Relaxed surfaces of CaAs2O6 (P63/mcm)

Miller indices refer to the conventional cell with roughly a = 4.8 Å, c = 20.5 Å. A slab's termination, or an adsorbate's site, needn't be the most stable one. Unless it was free, the lattice is the bulk crystal's, which may come from another functional.

A (10-14) slab (32 As, 16 Ca and 96 O atoms), relaxed in r2SCAN:
144
Lattice="4.8356 0 0 0 26.4633 0 0 0 26.8618" pbc="T T F"
O 4.345 4.035 7.53
O 0.491 17.266 7.53
O 3.305 1.582 7.596
O 1.015 8.202 7.574
O 2.057 10.662 7.564
O 1.531 14.814 7.596
O 3.821 21.434 7.574
O 2.779 23.894 7.564
O 0.821 0.986 8.23
As 4.704 2.568 8.248
O 3.371 7.589 8.199
As 2.412 9.174 8.242
O 4.015 14.217 8.23
As 0.132 15.8 8.248
O 1.465 20.821 8.199
As 2.424 22.405 8.242
Ca 2.564 5.264 8.513
Ca 0.187 11.877 8.524
Ca 2.272 18.495 8.513
Ca 4.648 25.109 8.524
O 1.49 3.163 8.905
O 4.034 9.748 8.909
O 3.346 16.394 8.905
O 0.802 22.98 8.909
As 2.338 1.557 9.095
As 0.051 8.138 9.077
As 2.497 14.788 9.095
As 4.784 21.37 9.077
O 0.62 6.421 9.481
O 1.931 13.076 9.516
O 4.215 19.653 9.481
O 2.905 26.307 9.516
O 3.847 2.457 9.79
O 1.555 9.03 9.782
O 0.989 15.689 9.79
O 3.28 22.262 9.782
O 3.347 5.426 10.718
O 4.052 12.086 10.727
O 1.489 18.657 10.718
O 0.784 25.318 10.727
O 1.703 1.414 10.812
O 4.24 7.99 10.792
O 3.132 14.646 10.812
O 0.596 21.222 10.792
As 0.028 6.334 11.22
As 2.53 12.983 11.243
As 4.808 19.566 11.22
As 2.305 26.215 11.243
O 0.932 4.772 11.56
O 1.625 11.415 11.562
O 3.904 18.004 11.56
O 3.211 24.646 11.562
Ca 0.017 2.576 11.911
Ca 2.506 9.198 11.903
Ca 4.819 15.808 11.911
Ca 2.329 22.429 11.903
O 1.527 7.025 12.036
O 3.308 20.256 12.036
O 3.806 0.432 12.062
O 1.029 13.664 12.062
As 2.445 5.464 12.325
As 0.107 12.101 12.331
As 2.39 18.696 12.325
As 4.728 25.333 12.331
O 3.07 3.805 12.779
O 3.949 6.392 12.813
O 4.316 10.435 12.78
O 3.442 13.032 12.829
O 1.765 17.037 12.779
O 0.886 19.623 12.813
O 0.52 23.667 12.78
O 1.393 26.264 12.829
O 1.024 2.806 14.033
O 1.532 9.446 14.049
O 3.811 16.037 14.033
O 3.304 22.678 14.049
O 1.898 5.403 14.082
O 0.653 12.033 14.083
O 2.938 18.634 14.082
O 4.183 25.264 14.083
As 2.525 3.737 14.531
As 0.028 10.374 14.537
As 2.311 16.968 14.531
As 4.808 23.606 14.537
O 3.447 2.174 14.799
O 3.945 8.813 14.825
O 1.388 15.405 14.799
O 0.891 22.045 14.825
Ca 2.401 0.03 14.95
Ca 0.089 6.64 14.959
Ca 2.435 13.262 14.95
Ca 4.747 19.872 14.959
O 4.042 4.423 15.3
O 3.35 11.066 15.302
O 0.793 17.655 15.3
O 1.486 24.298 15.302
As 0.113 2.855 15.619
As 2.446 9.504 15.641
As 4.723 16.086 15.619
As 2.39 22.735 15.641
O 0.715 1.192 16.05
O 1.634 3.752 16.135
O 1.822 7.847 16.07
O 0.929 10.412 16.144
O 4.121 14.424 16.05
O 3.202 16.984 16.135
O 3.014 21.079 16.07
O 3.907 23.644 16.144
O 3.407 0.149 17.071
O 3.973 6.808 17.08
O 1.429 13.38 17.071
O 0.862 20.039 17.08
O 4.349 2.762 17.346
O 0.487 15.994 17.346
O 3.038 9.417 17.381
O 1.797 22.648 17.381
As 0.08 1.049 17.767
As 2.469 7.699 17.785
As 4.756 14.281 17.767
As 2.366 20.931 17.785
O 1.616 6.09 17.953
O 3.908 12.675 17.956
O 3.22 19.321 17.953
O 0.928 25.907 17.956
Ca 2.605 3.961 18.338
Ca 0.146 10.574 18.349
Ca 2.23 17.192 18.338
Ca 4.689 23.806 18.349
As 2.55 0.038 18.614
O 1.597 1.62 18.632
As 4.83 6.664 18.619
As 2.286 13.27 18.614
O 3.239 14.852 18.632
As 0.006 19.896 18.619
O 0.953 8.249 18.663
O 3.883 21.48 18.663
O 3.949 1.024 19.266
O 4.475 5.176 19.297
O 3.433 7.635 19.287
O 1.927 11.803 19.332
O 0.887 14.256 19.266
O 0.361 18.407 19.297
O 1.403 20.867 19.287
O 2.909 25.035 19.332

A (10-13) slab (24 As, 12 Ca and 72 O atoms), relaxed in r2SCAN with the first 44 atoms held:
108
Lattice="4.8356 0 0 2.4178 24.0322 0 0 0 26.4384" pbc="T T F"
O 0.598 0.862 11.08
As 2.418 11.636 11.137
O 3.328 4.315 11.349
O 3.925 22.314 11.349
O 3.925 6.611 11.544
O 3.926 12.608 11.521
As 2.418 23.287 11.732
O 3.014 10.028 11.789
Ca 2.418 2.177 11.886
As 4.836 5.099 12.041
O 5.431 18.358 11.984
O 6.342 21.775 12.228
O 6.344 15.778 12.251
O 3.328 0.038 12.423
O 1.507 6.072 12.424
As 4.836 16.75 12.636
O 0.598 3.492 12.692
Ca 2.418 19.654 12.779
O 1.82 11.784 12.865
As 4.836 22.557 12.922
O 5.747 9.204 13.134
O 3.926 15.237 13.134
O 3.329 17.533 13.329
O 3.328 23.529 13.306
As 2.418 10.176 13.517
O 4.24 20.95 13.574
Ca 4.836 13.098 13.671
O 4.24 5.247 13.769
As 2.418 16.021 13.826
O 3.328 2.668 14.036
O 3.329 8.664 14.013
O 3.926 10.96 14.208
O 5.747 16.993 14.209
As 4.836 3.64 14.421
O 1.82 14.413 14.477
Ca 2.418 6.543 14.564
O 5.434 22.705 14.65
As 4.836 9.447 14.707
O 0.91 2.126 14.919
O 6.342 20.125 14.919
O 1.507 4.422 15.114
O 1.508 10.418 15.091
As 4.836 21.098 15.302
O 5.431 7.839 15.358
O 2.781 3.045 7.459
O 1.203 6.486 7.521
O 3.894 0.611 7.814
Ca 4.965 4.37 8.245
As 2.487 1.646 8.332
O 3.496 8.287 8.34
O 2.867 20.465 8.319
O 1.526 0.066 8.546
As 2.376 7.105 8.495
O 3.913 18.035 8.731
O 0.871 2.298 8.963
O 4.425 13.822 9.112
O 3.136 5.633 9.17
As 2.51 19.103 9.222
Ca 4.674 21.823 9.182
As 4.84 0.732 9.336
O 6.393 17.529 9.476
O 3.373 11.357 9.592
O 5.729 19.782 9.817
O 3.341 1.725 9.872
As 4.776 12.45 10.001
O 6.683 23.131 9.968
Ca 2.577 15.213 10.083
O 1.735 7.382 10.16
As 4.871 18.22 10.233
O 5.751 10.916 10.315
O 0.924 4.848 10.456
Ca 4.602 8.828 10.615
O 1.549 13.165 10.654
O 3.37 19.234 10.755
As 2.421 5.806 10.887
O 4.274 16.596 10.89
As 2.406 2.938 15.585
O 2.99 16.19 15.579
O 3.917 13.562 15.689
Ca 2.511 23.956 15.655
O 3.965 19.56 15.782
O 3.903 3.901 16
O 3.334 21.806 16.103
As 2.418 14.559 16.227
O 3.085 1.371 16.297
O 4.254 9.583 16.447
Ca 5.037 17.533 16.393
As 2.357 20.277 16.438
O 3.336 6.935 16.596
O 1.557 12.995 16.628
O 5.787 21.36 16.853
O 5.734 15.235 17.004
As 4.838 7.96 17.103
Ca 2.531 10.93 17.248
As 4.774 13.655 17.229
O 1.691 3.126 17.297
O 2.009 18.908 17.333
O 0.851 6.4 17.54
O 3.374 14.71 17.737
O 1.52 8.658 17.871
O 1.227 0.437 18.011
As 2.374 1.599 17.951
As 2.465 7.096 18.127
O 4.426 12.268 18.097
Ca 4.482 4.36 18.215
O 3.874 8.161 18.602
O 3.525 2.171 18.976
O 2.812 5.754 19.065

A (10-12) slab (24 As, 12 Ca and 72 O atoms), relaxed in r2SCAN:
108
Lattice="4.8356 0 0 0 22.1328 0 0 0 28.4194" pbc="T T F"
O 3.667 9.79 7.307
O 4.479 6.335 7.864
O 1.114 11.658 7.93
As 4.81 10.519 8.233
Ca 2.753 7.801 8.431
O 3.425 4.048 8.75
As 4.826 5.19 9.031
O 1.069 14.732 8.99
O 0.68 9.14 9.138
O 0.943 3.701 9.522
O 1.607 5.973 9.478
O 2.863 0.259 9.668
O 3.608 16.553 9.744
O 4.123 11.063 9.804
Ca 2.009 12.652 9.981
As 4.767 15.414 9.955
As 2.455 4.519 10.185
O 3.924 20.027 10.332
Ca 4.721 1.654 10.378
O 3.959 5.606 10.517
O 3.318 8.621 10.554
As 2.524 21.134 10.713
As 4.816 9.633 10.798
O 4.102 13.971 10.807
O 3.024 3.048 11.113
O 1.565 19.596 11.098
O 0.91 21.865 11.242
O 1.467 10.569 11.276
O 0.66 15.871 11.534
O 0.885 8.269 11.577
Ca 2.556 17.446 11.82
As 0.047 20.357 11.801
O 1.824 4.935 11.866
As 2.392 9.158 12.069
O 1.467 13.403 12.218
O 3.382 21.424 12.231
O 3.894 10.169 12.265
O 0.901 2.472 12.534
Ca 0.018 6.288 12.528
As 4.807 14.419 12.477
O 4.294 18.809 12.622
As 2.415 3.468 12.801
O 2.991 7.704 13.007
O 3.316 15.348 12.971
O 3.905 13.04 13.244
O 3.922 4.348 13.374
O 3.332 2.057 13.522
O 0.66 20.655 13.502
O 1.803 9.632 13.739
As 2.399 13.936 13.738
O 0.896 14.935 13.948
As 0.015 2.933 14.077
O 1.518 18.141 14.097
Ca 4.818 11.053 14.21
Ca 2.371 22.119 14.21
O 1.518 3.965 14.323
As 0.015 19.173 14.343
O 0.896 7.171 14.471
As 2.399 8.17 14.681
O 1.803 12.474 14.68
O 0.66 1.452 14.917
O 3.332 20.049 14.898
O 3.922 17.758 15.045
O 3.905 9.066 15.175
O 3.316 6.758 15.448
O 2.991 14.402 15.413
As 2.415 18.638 15.619
O 4.294 3.297 15.797
As 4.807 7.687 15.943
Ca 0.018 15.818 15.891
O 0.901 19.634 15.886
O 3.382 0.682 16.188
O 1.467 8.703 16.201
O 3.894 11.937 16.154
As 2.392 12.948 16.351
As 0.047 1.749 16.618
Ca 2.556 4.66 16.599
O 1.824 17.171 16.553
O 0.885 13.837 16.842
O 0.66 6.235 16.885
O 1.467 11.537 17.144
O 0.91 0.241 17.177
O 1.565 2.51 17.322
O 3.024 19.058 17.307
O 4.102 8.135 17.612
As 4.816 12.473 17.621
As 2.524 0.972 17.707
O 3.318 13.485 17.865
O 3.959 16.501 17.902
Ca 4.721 20.452 18.041
O 3.924 2.079 18.087
As 2.455 17.587 18.235
Ca 2.009 9.454 18.438
As 4.767 6.692 18.465
O 4.123 11.043 18.616
O 3.608 5.553 18.675
O 2.863 21.847 18.752
O 1.607 16.133 18.942
O 0.943 18.405 18.897
O 0.68 12.966 19.281
O 1.069 7.375 19.429
As 4.826 16.916 19.388
O 3.425 18.058 19.669
Ca 2.753 14.305 19.989
As 4.81 11.588 20.186
O 1.114 10.448 20.489
O 4.479 15.771 20.556
O 3.667 12.316 21.112

A (10-10) slab (24 As, 12 Ca and 72 O atoms), relaxed in r2SCAN:
108
Lattice="4.8356 0 0 0 20.4869 0 0 0 26.5514" pbc="T T F"
O 3.886 3.498 7.146
O 3.886 6.746 7.146
O 0.95 13.741 7.146
O 0.95 16.989 7.146
O 1.334 1.517 7.209
O 1.334 8.727 7.209
O 3.502 11.76 7.209
O 3.502 18.97 7.209
As 0.185 2.52 7.813
As 0.185 7.723 7.813
As 4.651 12.764 7.813
As 4.651 17.966 7.813
Ca 2.418 0 8.788
Ca 2.984 5.122 8.77
Ca 2.418 10.243 8.788
Ca 1.852 15.365 8.77
O 4.289 1.536 9.126
O 0.852 3.565 9.117
O 0.852 6.678 9.117
O 4.289 8.707 9.126
O 0.547 11.78 9.126
O 3.983 13.809 9.117
O 3.983 16.922 9.117
O 0.547 18.951 9.126
As 0.149 2.552 10.526
As 0.149 7.691 10.526
As 4.686 12.796 10.526
As 4.686 17.934 10.526
O 1.642 1.509 10.648
O 1.642 8.734 10.648
O 3.194 11.752 10.648
O 3.194 18.978 10.648
O 3.493 3.596 10.65
O 3.493 6.648 10.65
O 1.343 13.839 10.65
O 1.343 16.891 10.65
O 4.062 1.534 11.716
O 1.054 3.566 11.732
O 1.054 6.678 11.732
O 4.062 8.71 11.716
O 0.773 11.777 11.716
O 3.782 13.809 11.732
O 3.782 16.921 11.732
O 0.773 18.953 11.716
As 2.556 2.546 11.879
As 2.556 7.698 11.879
As 2.279 12.789 11.879
As 2.279 17.941 11.879
Ca 0 0 13.276
O 1.96 1.507 13.276
O 3.159 3.575 13.276
Ca 0.13 5.122 13.276
O 3.159 6.668 13.276
O 1.96 8.736 13.276
Ca 0 10.243 13.276
O 2.876 11.751 13.276
O 1.676 13.819 13.276
Ca 4.706 15.365 13.276
O 1.676 16.912 13.276
O 2.876 18.979 13.276
As 2.556 2.546 14.673
As 2.556 7.698 14.673
As 2.279 12.789 14.673
As 2.279 17.941 14.673
O 4.062 1.534 14.835
O 1.054 3.566 14.82
O 1.054 6.678 14.82
O 4.062 8.71 14.835
O 0.773 11.777 14.835
O 3.782 13.809 14.82
O 3.782 16.921 14.82
O 0.773 18.953 14.835
O 1.642 1.509 15.904
O 3.493 3.596 15.901
O 3.493 6.648 15.901
O 1.642 8.734 15.904
O 3.194 11.752 15.904
O 1.343 13.839 15.901
O 1.343 16.891 15.901
O 3.194 18.978 15.904
As 0.149 2.552 16.026
As 0.149 7.691 16.026
As 4.686 12.796 16.026
As 4.686 17.934 16.026
O 4.289 1.536 17.425
O 0.852 3.565 17.434
O 0.852 6.678 17.434
O 4.289 8.707 17.425
O 0.547 11.78 17.425
O 3.983 13.809 17.434
O 3.983 16.922 17.434
O 0.547 18.951 17.425
Ca 2.418 0 17.763
Ca 2.984 5.122 17.781
Ca 2.418 10.243 17.763
Ca 1.852 15.365 17.781
As 0.185 2.52 18.739
As 0.185 7.723 18.739
As 4.651 12.764 18.739
As 4.651 17.966 18.739
O 1.334 1.517 19.343
O 1.334 8.727 19.343
O 3.502 11.76 19.343
O 3.502 18.97 19.343
O 3.886 3.498 19.405
O 3.886 6.746 19.405
O 0.95 13.741 19.405
O 0.95 16.989 19.405
